Relaxed point defects in AgZnGaS3 (C2221)

Each is one defect in a periodic cell, named by the atoms that it adds and removes. Nearby atoms may have rearranged, and its site needn't be the most stable one. Unless it was free, the lattice is the bulk crystal's, which may come from another functional.

S in place of one Zn atom (Ag8Ga8S25Zn7, charge +2), loosely relaxed in r2SCAN:
48
Lattice="7.9384 -2.8571 -5.5097 7.9384 -2.8571 5.5097 -7.9384 -8.5713 0" pbc="T T T"
S 2.703 -10.091 -4.245
S 7.944 -4.09 -4.159
S 5.168 -7.275 -3.93
Zn 3.777 -11.627 -2.873
Ag 1.275 -8.578 -2.824
Ag 9.209 -5.799 -2.787
Ga 6.593 -2.878 -2.791
Ga 6.637 -8.526 -2.747
Zn 3.855 -5.692 -2.729
S 5.247 -10.201 -1.493
S -2.713 -6.971 -1.514
S 5.224 -4.203 -1.541
S -0.088 -10.132 -1.4
S 2.48 -6.965 -1.364
S 7.856 -7.302 -1.307
S -0.023 -4.381 -1.304
S 10.57 -4.27 -1.283
S 2.712 -1.352 -1.238
Ga 1.232 -11.468 -0.164
S 4.102 -9.011 -0.2
Ga -6.596 -8.555 -0.012
Ga 9.261 -8.562 0.006
Ag -1.437 -8.497 0.02
Zn -3.96 -5.698 0.021
Zn 11.915 -5.701 0.02
Zn 3.997 -2.915 -0.004
Ag 6.783 -11.529 0.051
Ga 1.294 -5.658 0.051
Ag 6.551 -5.588 0.079
Ag -1.454 -2.865 0.091
S 2.865 -10.109 1.032
S 10.619 -7.213 1.241
S 2.717 -4.386 1.286
S 7.879 -9.757 1.372
S -0.017 -6.979 1.422
S 8.002 -4.05 1.396
S 5.249 -12.923 1.475
S -2.703 -10.116 1.467
S 5.317 -7.037 1.622
Ag 1.58 -8.568 2.586
Ga 6.615 -8.455 2.78
Ag 9.293 -5.719 2.773
Ga 6.62 -2.82 2.766
Zn 3.963 -5.657 2.858
Zn 4.155 -11.566 2.97
S 0.137 -10.12 4.019
S 5.272 -4.124 4.059
S 2.695 -7.04 4.271

S in place of one Zn atom (Ag8Ga8S25Zn7, charge +1, atomic moments summing to 0.7 μB), loosely relaxed in r2SCAN:
48
Lattice="7.9384 -2.8571 -5.5097 7.9384 -2.8571 5.5097 -7.9384 -8.5713 0" pbc="T T T"
S 2.67 -10.082 -4.251
S 7.936 -4.088 -4.163
S 5.14 -7.293 -3.906
Zn 3.799 -11.593 -2.896
Ag 1.343 -8.509 -2.759
Ag 9.194 -5.784 -2.763
Ga 6.613 -2.859 -2.774
Ga 6.617 -8.563 -2.75
Zn 3.847 -5.65 -2.733
S 5.303 -10.295 -1.535
S -2.713 -6.978 -1.502
S 5.244 -4.191 -1.542
S -0.035 -10.131 -1.4
S 7.84 -7.321 -1.32
S 2.556 -6.892 -1.313
S -0.081 -4.343 -1.299
S 10.586 -4.261 -1.298
S 2.736 -1.345 -1.25
S 4.094 -9.149 -0.233
Ga 1.25 -11.484 -0.138
Ga -6.594 -8.572 -0.026
Ga 9.24 -8.562 0.013
Ag -1.402 -8.507 0.01
Zn -3.97 -5.698 0.017
Zn 11.921 -5.682 0.014
Ga 1.284 -5.618 0.006
Zn 4.01 -2.913 -0.012
Ag 6.831 -11.564 0.093
Ag 6.528 -5.638 0.068
Ag -1.515 -2.854 0.139
S 2.87 -10.206 1.088
S 10.617 -7.198 1.219
S 2.693 -4.343 1.278
S 7.877 -9.74 1.4
S 0.001 -6.961 1.405
S 7.994 -4.085 1.386
S 5.256 -12.931 1.486
S -2.691 -10.118 1.453
S 5.248 -7.041 1.624
Ag 1.583 -8.568 2.591
Ga 6.627 -2.838 2.75
Ga 6.576 -8.428 2.777
Ag 9.308 -5.745 2.795
Zn 3.943 -5.626 2.848
Zn 4.098 -11.499 2.889
S 0.147 -10.139 4.003
S 5.263 -4.11 4.056
S 2.69 -7.025 4.279

S in place of one Ga atom (Ag8Ga7S25Zn8, charge +1), loosely relaxed in r2SCAN:
48
Lattice="7.9384 -2.8571 -5.5097 7.9384 -2.8571 5.5097 -7.9384 -8.5713 0" pbc="T T T"
S 2.658 -10.19 -4.326
S 5.204 -7.241 -4.041
S 7.969 -4.157 -4.028
Ag 1.356 -8.601 -2.789
Ga 6.6 -8.574 -2.788
Zn 3.916 -5.719 -2.772
Zn 3.962 -11.563 -2.689
Ag 9.321 -5.801 -2.709
Ga 6.603 -2.844 -2.716
S 5.129 -9.867 -1.589
S -2.677 -7.049 -1.518
S 5.268 -4.25 -1.521
S 0.014 -10.175 -1.37
S 7.884 -7.332 -1.361
S -0.006 -4.43 -1.378
S 2.687 -7.059 -1.287
S 2.895 -1.378 -1.275
S 10.629 -4.237 -1.216
Zn -3.881 -5.64 -0.123
Ga 1.334 -11.433 0.02
Ag 6.409 -11.295 0.018
S -6.5 -8.588 0.026
Ag -1.365 -8.566 0.011
Ga 9.254 -8.567 -0.006
Zn 3.971 -8.542 0.002
Zn 11.954 -5.76 0.003
Ga 1.324 -5.712 -0.029
Zn 4.078 -2.95 0.022
Ag 6.593 -5.68 0.084
Ag -1.349 -2.814 0.064
S 2.701 -10.077 1.243
S 2.709 -4.398 1.233
S 10.622 -7.232 1.252
S 7.931 -9.826 1.371
S 0.007 -6.956 1.361
S 7.982 -4.095 1.439
S 5.233 -12.973 1.498
S -2.704 -10.101 1.479
S 5.221 -7.237 1.5
Zn 3.989 -11.385 2.693
Ga 6.625 -8.544 2.745
Zn 3.95 -5.705 2.749
Ag 1.329 -8.591 2.759
Ag 9.403 -5.692 2.842
Ga 6.622 -2.824 2.771
S 5.255 -4.195 3.999
S -0.159 -9.98 4.115
S 2.686 -7.031 4.228

S in place of one Ga atom (Ag8Ga7S25Zn8, charge +2, atomic moments summing to 0.7 μB), loosely relaxed in r2SCAN:
48
Lattice="7.9384 -2.8571 -5.5097 7.9384 -2.8571 5.5097 -7.9384 -8.5713 0" pbc="T T T"
S 2.809 -10.213 -4.246
S 8.003 -4.127 -4.179
S 5.243 -7.237 -4.01
Ag 1.38 -8.599 -2.821
Ga 6.656 -8.584 -2.776
Zn 3.921 -5.72 -2.759
Ag 9.259 -5.737 -2.786
Ga 6.637 -2.827 -2.743
Zn 4.029 -11.594 -2.626
S 5.196 -9.876 -1.555
S -2.673 -7.045 -1.502
S 5.272 -4.221 -1.538
S 0.044 -10.171 -1.402
S 7.927 -7.309 -1.369
S 0.004 -4.454 -1.382
S 2.708 -7.081 -1.292
S 10.619 -4.247 -1.218
S 2.736 -1.288 -1.12
Zn -3.837 -5.594 -0.12
Ga 1.337 -11.429 0.016
Ag -1.358 -8.588 -0.016
Ga 9.269 -8.565 0.006
Zn 3.993 -8.545 0.014
Zn 11.928 -5.765 0.007
Ga 1.339 -5.736 -0.04
Ag 6.568 -5.702 0.047
Ag -1.354 -2.855 0.042
Ag 6.398 -11.356 0.052
S -6.336 -8.526 0.066
Zn 4.068 -3.005 0.064
S 2.683 -10.055 1.252
S 10.621 -7.23 1.282
S 0.01 -6.981 1.339
S 2.687 -4.42 1.253
S -2.728 -10.101 1.432
S 7.924 -9.837 1.357
S 7.962 -4.1 1.408
S 5.228 -7.235 1.507
S 5.167 -12.967 1.557
Zn 3.964 -11.32 2.712
Ga 6.629 -8.555 2.735
Ga 6.559 -2.851 2.716
Ag 1.265 -8.604 2.773
Zn 3.94 -5.725 2.77
Ag 9.335 -5.661 2.826
S -0.302 -9.948 4.027
S 5.235 -4.205 4.007
S 2.67 -7.06 4.234

Ag in place of one S atom (Ag9Ga8S23Zn8, charge +1), relaxed in r2SCAN:
48
Lattice="7.9384 -2.8571 -5.5097 7.9384 -2.8571 5.5097 -7.9384 -8.5713 0" pbc="T T T"
S 2.718 -10.067 -4.31
S 7.936 -4.092 -4.135
S 5.237 -7.226 -3.993
Zn 3.938 -11.412 -2.762
Ga 6.642 -8.541 -2.757
Zn 3.958 -5.675 -2.776
Ag 9.358 -5.679 -2.758
Ga 6.608 -2.863 -2.746
Ag 1.657 -8.824 -2.488
S 5.233 -9.854 -1.504
S -2.7 -7.031 -1.517
S 5.238 -4.187 -1.502
S 7.965 -7.288 -1.381
S -0.025 -4.433 -1.394
S -0.053 -10.162 -1.338
S 2.709 -6.996 -1.269
S 10.655 -4.161 -1.246
S 2.713 -1.325 -1.246
Ag 6.257 -11.71 -0.283
Ga 1.321 -11.425 0.013
Ga -6.614 -8.58 -0.008
Ag -1.425 -8.526 0.043
Zn 3.99 -8.533 0.019
Ga 9.283 -8.538 -0.006
Zn -3.903 -5.667 -0.014
Ga 1.298 -5.685 -0.012
Ag 6.557 -5.723 0.01
Zn 11.944 -5.696 -0.007
Ag -1.41 -2.831 0.013
Zn 4.009 -2.847 -0.006
S 2.706 -10.079 1.232
S 10.65 -7.212 1.245
S 2.691 -4.362 1.222
Ag 7.931 -10.223 1.35
S 0.005 -6.95 1.375
S 7.937 -4.114 1.372
S -2.721 -10.08 1.509
S 5.215 -7.214 1.513
S 5.208 -12.93 1.562
Ag 1.435 -8.521 2.734
Ga 6.605 -8.546 2.741
Zn 3.924 -5.659 2.744
Ga 6.613 -2.85 2.731
Zn 3.904 -11.382 2.781
Ag 9.327 -5.704 2.761
S 5.235 -4.164 3.995
S 0.053 -10.164 4.08
S 2.729 -7.025 4.26

Ag in place of one S atom (Ag9Ga8S23Zn8, charge +3), relaxed in r2SCAN:
48
Lattice="7.9384 -2.8571 -5.5097 7.9384 -2.8571 5.5097 -7.9384 -8.5713 0" pbc="T T T"
S 2.697 -10.057 -4.267
S 7.98 -4.117 -4.125
S 5.25 -7.206 -3.996
Zn 3.862 -11.522 -2.84
Ga 6.549 -8.607 -2.774
Zn 3.973 -5.664 -2.801
Ga 6.624 -2.85 -2.81
Ag 1.572 -8.54 -2.575
Ag 9.168 -5.786 -2.618
Ga -0.823 -6.136 -2.411
S -2.776 -6.918 -1.655
S 5.247 -10.075 -1.612
S 5.205 -4.139 -1.551
S -0.015 -10.15 -1.418
S 7.816 -7.421 -1.287
S 0.123 -4.459 -1.345
S 10.597 -4.214 -1.258
S 2.729 -1.286 -1.233
S 2.866 -6.946 -1.122
Zn 3.598 -9.003 -0.55
Ag 6.773 -5.511 -0.263
Ga 1.213 -11.504 -0.048
Ag 6.543 -11.484 -0.03
Ga -6.617 -8.552 0.002
Ag -1.356 -8.554 -0.006
Zn 11.938 -5.649 0.018
Ag -1.313 -2.883 0.034
Zn 4.052 -2.799 -0.047
Ga 9.257 -8.548 0.063
Zn -3.927 -5.675 0.105
Ga 1.392 -5.683 0.132
S 2.643 -10.14 1.209
S 10.639 -7.218 1.241
S 2.715 -4.256 1.273
S 8.022 -9.991 1.353
S -0.02 -6.954 1.355
S 7.922 -4.157 1.429
S 5.245 -12.936 1.481
S -2.698 -10.079 1.456
Ag 4.036 -8.074 2.176
Zn 3.895 -11.541 2.685
Ga 6.601 -2.815 2.731
Ag 1.268 -8.54 2.785
Ag 9.419 -5.675 2.796
Zn 3.617 -5.176 3.106
S 0.013 -10.178 4.11
S 5.32 -4.13 4.104
S 2.745 -6.995 4.245

Ag in place of one S atom (Ag9Ga8S23Zn8, charge -1), loosely relaxed in r2SCAN:
48
Lattice="7.9384 -2.8571 -5.5097 7.9384 -2.8571 5.5097 -7.9384 -8.5713 0" pbc="T T T"
S 2.539 -9.973 -4.103
S 7.868 -4.081 -4.13
S 5.235 -7.205 -3.915
Ag 0.94 -7.648 -3.264
Zn 3.883 -11.382 -2.778
Ga 6.707 -8.501 -2.747
Ag 9.253 -5.68 -2.705
Zn 3.962 -5.618 -2.699
Ga 6.633 -2.807 -2.68
S 0.126 -10.071 -1.484
S 5.28 -9.866 -1.485
S -0.114 -4.523 -1.395
S 5.287 -4.156 -1.411
S 8.077 -7.43 -1.323
S -2.888 -7.136 -1.251
S 2.61 -7.034 -1.346
S 10.668 -4.167 -1.248
S 2.609 -1.351 -1.208
Ag 6.161 -11.98 -0.302
Ga 1.342 -11.358 -0.033
Ag -1.286 -8.637 -0.031
Zn 3.96 -8.464 0.004
Ag 6.649 -5.794 -0.033
Ga 1.295 -5.664 -0.04
Zn 11.956 -5.71 0.007
Ag -1.418 -2.881 -0.005
Zn 3.974 -2.816 0.02
Ga -6.607 -8.532 0.087
Zn -3.992 -5.697 0.139
Ga 9.563 -8.977 0.177
Ag 7.112 -9.566 0.451
S 2.721 -10.06 1.236
S 10.724 -7.214 1.235
S 2.667 -4.334 1.231
S 7.972 -4.085 1.323
S 0.018 -6.955 1.368
S -2.71 -10.047 1.509
S 5.269 -7.262 1.484
S 5.13 -12.949 1.655
Zn 4.074 -5.642 2.605
Ga 6.657 -2.833 2.7
Ga 6.585 -9.006 2.835
Ag 1.489 -8.444 2.792
Ag 9.26 -5.81 2.753
Zn 3.845 -11.367 2.86
S 5.288 -4.129 3.968
S 0.102 -10.156 4.058
S 3.025 -7.031 4.129

Ag in place of one S atom (Ag9Ga8S23Zn8, charge -3), loosely relaxed in r2SCAN:
48
Lattice="7.9384 -2.8571 -5.5097 7.9384 -2.8571 5.5097 -7.9384 -8.5713 0" pbc="T T T"
Ga 0.58 -10.05 -4.782
S 2.9 -10.09 -4.222
S 7.936 -3.748 -4.166
S 5.307 -7.135 -4.01
Ag 9.207 -5.533 -2.954
Zn 4.034 -11.466 -2.764
Ga 6.69 -8.479 -2.773
Zn 3.933 -5.648 -2.817
Ga 6.524 -2.859 -2.691
Ag 1.71 -8.884 -2.362
S 5.287 -9.817 -1.517
S 8.104 -7.286 -1.512
S 5.225 -4.236 -1.454
S -2.889 -7.05 -1.397
S -0.077 -4.487 -1.397
S 10.672 -4.205 -1.285
S -0.072 -10.22 -1.22
S 2.729 -6.971 -1.245
S 2.546 -1.307 -1.149
Ag 6.119 -11.808 -0.328
Ag 6.647 -5.834 -0.088
Zn 3.87 -2.8 -0.135
Ga 1.352 -11.491 0.041
Ga 9.245 -8.866 -0.032
Ag -1.487 -8.501 0.037
Zn 4.05 -8.513 0.032
Zn 11.934 -5.772 -0.015
Zn -3.929 -5.604 0.042
Ga 1.284 -5.629 -0.027
Ag -1.178 -2.719 0.042
S 10.657 -7.286 1.149
S 2.756 -10.122 1.207
S 2.705 -4.353 1.223
Ag 7.962 -10.508 1.29
S -2.733 -10.179 1.448
S 0.012 -6.95 1.351
S 7.997 -4.246 1.357
S 5.344 -7.289 1.475
S 5.062 -12.984 1.602
Zn 4.088 -5.701 2.6
Ga 6.671 -8.968 2.702
Ag 1.528 -8.489 2.725
Ga 6.659 -2.906 2.65
Ag 9.501 -5.841 2.849
Zn 3.776 -11.479 2.953
S 0.003 -10.118 3.857
S 5.295 -4.187 3.955
S 2.946 -6.996 4.093

Ag in place of one S atom (Ag9Ga8S23Zn8, charge +2, atomic moments summing to 0.6 μB), loosely relaxed in r2SCAN:
48
Lattice="7.9384 -2.8571 -5.5097 7.9384 -2.8571 5.5097 -7.9384 -8.5713 0" pbc="T T T"
S 2.675 -10.088 -4.254
S 7.941 -4.103 -4.121
S 5.229 -7.246 -3.998
Zn 3.87 -11.506 -2.809
Ga 6.575 -8.611 -2.778
Zn 3.969 -5.681 -2.807
Ga 6.602 -2.833 -2.784
Ag 9.196 -5.758 -2.664
Ag 1.493 -8.558 -2.635
S 5.272 -10.056 -1.588
S -2.705 -7.064 -1.51
S 5.202 -4.155 -1.542
S -0.016 -10.158 -1.385
S 0.021 -4.457 -1.364
S 7.852 -7.411 -1.313
S 2.805 -6.984 -1.197
S 10.6 -4.208 -1.248
S 2.705 -1.325 -1.228
Zn 3.739 -8.898 -0.423
Ag 6.844 -5.475 -0.296
Ga 1.244 -11.475 -0.021
Ag 6.625 -11.446 0.021
Ga -6.632 -8.567 -0.003
Ga 1.314 -5.722 0.032
Zn 11.926 -5.656 0.036
Ag -1.343 -2.878 0.044
Zn 4.006 -2.843 -0.02
Ag -1.372 -8.597 0.052
Ga 9.247 -8.57 0.06
Zn -3.911 -5.758 0.067
S 2.695 -10.133 1.221
S 10.639 -7.227 1.236
S 2.66 -4.318 1.242
S 8.001 -9.901 1.409
S 0.001 -6.991 1.377
S 7.942 -4.14 1.441
S 5.238 -12.915 1.491
S -2.734 -10.12 1.489
Ag 4.269 -8 2.205
Zn 3.94 -11.497 2.776
Ag 1.438 -8.553 2.752
Ga 6.721 -8.602 2.759
Ag 9.367 -5.735 2.812
Ga 6.605 -2.825 2.756
Zn 3.69 -5.3 3.002
S 0.027 -10.155 4.1
S 5.286 -4.136 4.09
S 2.758 -7.016 4.273

Ag in place of one S atom (Ag9Ga8S23Zn8, charge -2, atomic moments summing to 0.7 μB), relaxed in r2SCAN:
48
Lattice="7.9384 -2.8571 -5.5097 7.9384 -2.8571 5.5097 -7.9384 -8.5713 0" pbc="T T T"
Ga 0.603 -10.083 -4.798
S 2.942 -10.119 -4.293
S 7.948 -3.756 -4.166
S 5.331 -7.152 -4.017
Ag 9.231 -5.547 -2.946
Zn 4.031 -11.476 -2.772
Ga 6.683 -8.517 -2.769
Zn 3.958 -5.68 -2.805
Ga 6.528 -2.872 -2.688
Ag 1.733 -8.915 -2.434
S 5.278 -9.835 -1.503
S 8.077 -7.3 -1.474
S -2.757 -7.025 -1.503
S 5.225 -4.246 -1.457
S -0.043 -4.46 -1.407
S 2.718 -7.003 -1.266
S 10.667 -4.204 -1.287
S -0.055 -10.209 -1.247
S 2.593 -1.275 -1.142
Ag 6.141 -11.827 -0.336
Ag 6.625 -5.829 -0.058
Zn 3.883 -2.802 -0.131
Ga 1.348 -11.486 0.037
Ga 9.209 -8.741 0.035
Ag -1.493 -8.523 0.036
Zn 4.016 -8.541 0.03
Zn 11.92 -5.768 -0.023
Ga 1.291 -5.66 -0.031
Zn -3.86 -5.642 0.008
Ag -1.194 -2.711 0.048
S 2.747 -10.128 1.221
S 10.646 -7.283 1.195
S 2.691 -4.366 1.219
Ag 7.931 -10.488 1.309
S 0.007 -6.963 1.344
S 7.99 -4.242 1.352
S -2.726 -10.187 1.456
S 5.265 -7.251 1.491
S 5.078 -12.994 1.586
Ga 6.709 -8.753 2.635
Ag 1.501 -8.506 2.72
Zn 3.98 -5.702 2.685
Ga 6.648 -2.922 2.66
Zn 3.815 -11.475 2.932
Ag 9.51 -5.766 2.854
S 0.016 -10.152 3.871
S 5.266 -4.204 3.966
S 2.834 -7.028 4.2

Ag in place of one Zn atom (Ag9Ga8S24Zn7, charge -1), relaxed in r2SCAN:
48
Lattice="7.9384 -2.8571 -5.5097 7.9384 -2.8571 5.5097 -7.9384 -8.5713 0" pbc="T T T"
S 2.685 -10.101 -4.278
S 7.948 -4.117 -4.118
S 5.205 -7.256 -4.01
Zn 3.959 -11.453 -2.816
Ga 6.614 -8.634 -2.817
Zn 3.888 -5.685 -2.813
Ag 1.365 -8.575 -2.742
Ag 9.334 -5.729 -2.731
Ga 6.621 -2.855 -2.748
S 5.344 -10.054 -1.643
S 5.226 -4.206 -1.555
S -2.716 -7.051 -1.51
S 0.01 -10.195 -1.366
S 7.913 -7.348 -1.425
S 2.667 -6.953 -1.353
S -0.024 -4.402 -1.341
S 10.649 -4.172 -1.266
S 2.716 -1.378 -1.212
Ag 6.522 -5.757 -0.063
Ga 1.355 -5.683 -0.059
Ga 1.325 -11.456 0.046
Ag 6.574 -11.424 0.05
Ga -6.612 -8.591 -0.008
Ag -1.373 -8.567 0.001
Ag 4.065 -8.599 -0.022
Ga 9.233 -8.559 -0.007
Zn -3.943 -5.724 -0.006
Zn 11.94 -5.658 -0.007
Zn 4.023 -2.918 0.003
Ag -1.422 -2.834 0.048
S 10.62 -7.189 1.196
S 2.637 -10.187 1.333
S 0.054 -6.965 1.314
S 2.716 -4.388 1.258
S 7.913 -9.779 1.396
S 7.891 -4.163 1.36
S 5.233 -12.947 1.529
S -2.695 -10.138 1.467
S 5.291 -7.116 1.62
Zn 3.898 -11.455 2.78
Ag 1.363 -8.56 2.768
Ga 6.594 -8.509 2.789
Zn 3.943 -5.701 2.809
Ag 9.309 -5.708 2.768
Ga 6.614 -2.879 2.75
S 5.222 -4.155 4.034
S -0.01 -10.201 4.137
S 2.688 -7.044 4.283

Ag in place of one Ga atom (Ag9Ga7S24Zn8, charge -2), loosely relaxed in r2SCAN:
48
Lattice="7.9384 -2.8571 -5.5097 7.9384 -2.8571 5.5097 -7.9384 -8.5713 0" pbc="T T T"
S 2.805 -9.997 -4.181
S 5.272 -7.201 -3.981
S 7.825 -4.271 -3.986
Zn 3.951 -11.35 -2.778
Ag 1.43 -8.604 -2.689
Ga 6.616 -8.561 -2.737
Zn 3.946 -5.722 -2.738
Ga 6.601 -2.978 -2.715
Ag 9.34 -5.685 -2.645
S 5.268 -9.871 -1.462
S -2.7 -7.054 -1.533
S -0.019 -10.202 -1.363
S -0.003 -4.43 -1.41
S 5.202 -4.257 -1.436
S 2.764 -1.398 -1.369
S 7.973 -7.361 -1.342
S 2.7 -7.017 -1.208
S 10.715 -4.158 -1.219
Ag -1.406 -2.81 -0.06
Zn 3.933 -2.833 -0.086
Ga 1.341 -11.425 0.001
Ag -1.402 -8.587 0.013
Zn 4.006 -8.563 0.004
Ga 9.298 -8.638 0.004
Ag -6.73 -8.537 -0.004
Ga 1.31 -5.659 0.007
Ag 6.607 -5.739 0.03
Zn 12.005 -5.722 -0.008
Ag 6.571 -11.433 0.056
Zn -3.893 -5.747 0.072
S 2.74 -10.101 1.235
S 10.682 -7.278 1.206
S -0.019 -6.935 1.348
S 2.676 -4.355 1.265
S -2.816 -10.085 1.436
S 7.968 -9.841 1.419
S 7.939 -4.088 1.367
S 5.284 -13.008 1.513
S 5.231 -7.235 1.513
Zn 3.955 -11.51 2.749
Ag 1.392 -8.561 2.7
Zn 3.914 -5.709 2.748
Ag 9.37 -5.734 2.698
Ga 6.57 -2.751 2.676
Ga 6.612 -8.579 2.762
S -0.161 -10.018 3.948
S 5.224 -4.171 3.924
S 2.745 -7.089 4.257

Ag in place of one Ga atom (Ag9Ga7S24Zn8, charge -1, atomic moments summing to 0.8 μB), loosely relaxed in r2SCAN:
48
Lattice="7.9384 -2.8571 -5.5097 7.9384 -2.8571 5.5097 -7.9384 -8.5713 0" pbc="T T T"
S 2.828 -10.029 -4.176
S 5.267 -7.213 -3.98
S 7.822 -4.243 -3.997
Zn 3.966 -11.377 -2.74
Ag 1.431 -8.615 -2.698
Ga 6.633 -8.555 -2.739
Zn 3.956 -5.725 -2.734
Ag 9.335 -5.683 -2.667
Ga 6.597 -2.962 -2.701
S 5.29 -9.886 -1.464
S -2.693 -7.051 -1.521
S -0.013 -10.195 -1.366
S -0.001 -4.441 -1.407
S 5.176 -4.22 -1.429
S 2.745 -1.347 -1.379
S 7.973 -7.345 -1.34
S 2.713 -7.032 -1.222
S 10.697 -4.171 -1.214
Zn 3.904 -2.819 -0.058
Ag 6.582 -11.467 0.017
Ga 1.339 -11.423 0.003
Ag -1.387 -8.583 0.012
Zn 4.015 -8.567 0.003
Ga 9.29 -8.624 0.015
Ag -6.697 -8.51 -0.021
Ga 1.323 -5.674 -0.001
Ag 6.588 -5.726 0.015
Zn 11.992 -5.722 -0.004
Ag -1.394 -2.83 -0.048
Zn -3.894 -5.737 0.06
S 2.73 -10.09 1.235
S 10.678 -7.264 1.232
S -0.008 -6.939 1.35
S 2.674 -4.36 1.266
S -2.812 -10.077 1.435
S 7.96 -9.857 1.409
S 7.934 -4.092 1.371
S 5.278 -12.999 1.518
S 5.234 -7.235 1.507
Zn 3.976 -11.46 2.73
Ag 1.376 -8.557 2.707
Zn 3.917 -5.717 2.75
Ag 9.364 -5.727 2.704
Ga 6.534 -2.793 2.664
Ga 6.612 -8.581 2.757
S -0.146 -10.07 3.933
S 5.219 -4.184 3.947
S 2.733 -7.08 4.266

Zn in place of one S atom (Ag8Ga8S23Zn9, charge +2), relaxed in r2SCAN:
48
Lattice="7.9384 -2.8571 -5.5097 7.9384 -2.8571 5.5097 -7.9384 -8.5713 0" pbc="T T T"
S 2.691 -10.069 -4.272
S 7.948 -4.118 -4.118
S 5.211 -7.244 -4.004
Zn 3.875 -11.509 -2.83
Ga 6.548 -8.63 -2.803
Zn 3.961 -5.674 -2.821
Ga 6.621 -2.825 -2.789
Ag 1.53 -8.565 -2.583
Ag 9.202 -5.763 -2.64
S 5.258 -10.057 -1.571
S -2.728 -7.027 -1.558
S 5.2 -4.148 -1.54
S 0.001 -10.179 -1.373
S 0.03 -4.474 -1.351
S 7.859 -7.449 -1.324
S 10.613 -4.215 -1.251
S 2.715 -1.302 -1.253
S 2.848 -6.958 -1.147
Zn 3.601 -8.988 -0.482
Ag 6.861 -5.485 -0.353
Ga 1.275 -11.482 0.011
Ag 6.626 -11.441 0.048
Ga -6.62 -8.569 0.002
Ag -1.418 -8.58 -0.033
Ga 9.288 -8.628 0.047
Zn -3.92 -5.72 -0.004
Zn 11.932 -5.67 0.031
Ag -1.352 -2.882 0.041
Zn 3.997 -2.812 -0.022
Ga 1.306 -5.73 0.068
S 2.639 -10.107 1.237
S 10.626 -7.229 1.233
S 2.664 -4.311 1.249
Zn 5.516 -7.004 1.262
S 8.014 -9.908 1.436
S -0.028 -7.01 1.365
S 7.931 -4.162 1.437
S 5.228 -12.926 1.498
S -2.712 -10.112 1.477
Zn 3.928 -11.439 2.726
Ga 6.714 -8.653 2.817
Ag 1.358 -8.564 2.78
Ag 9.364 -5.739 2.823
Ga 6.595 -2.839 2.753
Zn 3.655 -5.337 3.009
S -0.001 -10.181 4.121
S 5.27 -4.165 4.071
S 2.731 -7.042 4.223

Zn in place of one S atom (Ag8Ga8S23Zn9, charge +4), loosely relaxed in r2SCAN:
48
Lattice="7.9384 -2.8571 -5.5097 7.9384 -2.8571 5.5097 -7.9384 -8.5713 0" pbc="T T T"
S 2.676 -10.048 -4.219
S 7.903 -4.041 -4.082
S 5.182 -7.133 -4.027
Ga 6.539 -8.542 -2.969
Zn 3.712 -11.665 -2.869
Zn 3.964 -5.602 -2.746
Ga 6.565 -2.795 -2.731
Ag 9.159 -5.694 -2.636
Ag 1.474 -8.667 -2.531
Ga -0.938 -6.134 -2.169
S 5.16 -9.928 -1.62
S -2.899 -6.902 -1.608
S 5.171 -4.104 -1.482
S -0.092 -10.141 -1.298
S 0.065 -4.41 -1.268
S 7.761 -7.492 -1.216
S 2.718 -6.901 -1.232
S 10.545 -4.201 -1.185
S 2.682 -1.274 -1.188
Zn 3.412 -8.901 -0.498
Ag 6.899 -5.403 -0.385
Ag 6.449 -11.742 -0.127
Ag -1.459 -8.37 -0.143
Zn 6.534 -9.081 -0.048
Ga -6.653 -8.526 0.034
Zn 11.953 -5.603 0.05
Zn 4.02 -2.745 0.027
Ga 1.205 -11.442 0.067
Ga 9.465 -8.526 0.102
Zn -3.975 -5.653 0.075
Ag -1.343 -2.797 0.05
Ga 1.389 -5.634 0.152
S 2.611 -10.067 1.243
S 10.651 -7.116 1.318
S 2.677 -4.22 1.334
S -0.001 -6.972 1.357
S -2.663 -9.996 1.464
S 7.991 -9.868 1.468
S 7.892 -4.151 1.461
S 5.175 -12.87 1.575
Zn 3.81 -11.445 2.744
Ga 6.596 -2.783 2.739
Ag 1.42 -8.463 2.774
Ag 9.333 -5.653 2.861
Zn 3.655 -5.197 3.103
S 0.085 -10.136 4.052
S 5.294 -4.059 4.114
S 2.748 -6.972 4.244

Zn in place of one S atom (Ag8Ga8S23Zn9, charge -2), loosely relaxed in r2SCAN:
48
Lattice="7.9384 -2.8571 -5.5097 7.9384 -2.8571 5.5097 -7.9384 -8.5713 0" pbc="T T T"
S 2.828 -10.157 -4.196
S 7.877 -3.995 -4.163
S 5.122 -7.214 -3.976
Ag 1.181 -8.722 -2.856
Ag 9.382 -5.551 -2.888
Ga 6.589 -8.492 -2.754
Zn 3.807 -5.643 -2.809
Zn 4.117 -11.382 -2.676
Ga 6.529 -2.813 -2.728
S 7.994 -7.162 -1.587
S 5.18 -4.211 -1.516
S 5.391 -9.888 -1.396
S -2.896 -6.967 -1.437
S 2.527 -7.05 -1.385
S -0.083 -10.231 -1.269
S -0.155 -4.368 -1.315
S 10.686 -4.143 -1.281
S 2.664 -1.319 -1.259
Ga 9.186 -8.571 -0.091
Zn 3.955 -8.506 -0.115
Ag 6.549 -5.795 -0.06
Ga 1.219 -5.653 -0.071
Ga 1.316 -11.476 0.016
Ga -6.58 -8.486 0.017
Ag -1.481 -8.478 -0.049
Zn 11.957 -5.68 -0.036
Zn -4.072 -5.617 0.003
Zn 3.987 -2.817 -0.042
Ag -1.487 -2.79 0.109
Ag 7.282 -12.066 0.654
S 10.661 -7.161 1.133
S 2.659 -4.331 1.145
S 2.666 -10.056 1.186
S -0.054 -6.925 1.349
Zn 7.926 -9.83 1.352
S 5.086 -7.159 1.408
S 7.964 -4.226 1.356
S -2.681 -10.115 1.487
S 5.105 -12.931 1.555
Zn 3.921 -5.629 2.638
Ga 6.499 -8.608 2.676
Ag 1.423 -8.453 2.736
Ga 6.654 -2.91 2.684
Zn 3.868 -11.333 2.781
Ag 9.34 -5.845 2.803
S 5.237 -4.159 3.95
S 0.064 -10.189 3.987
S 2.789 -6.931 4.141
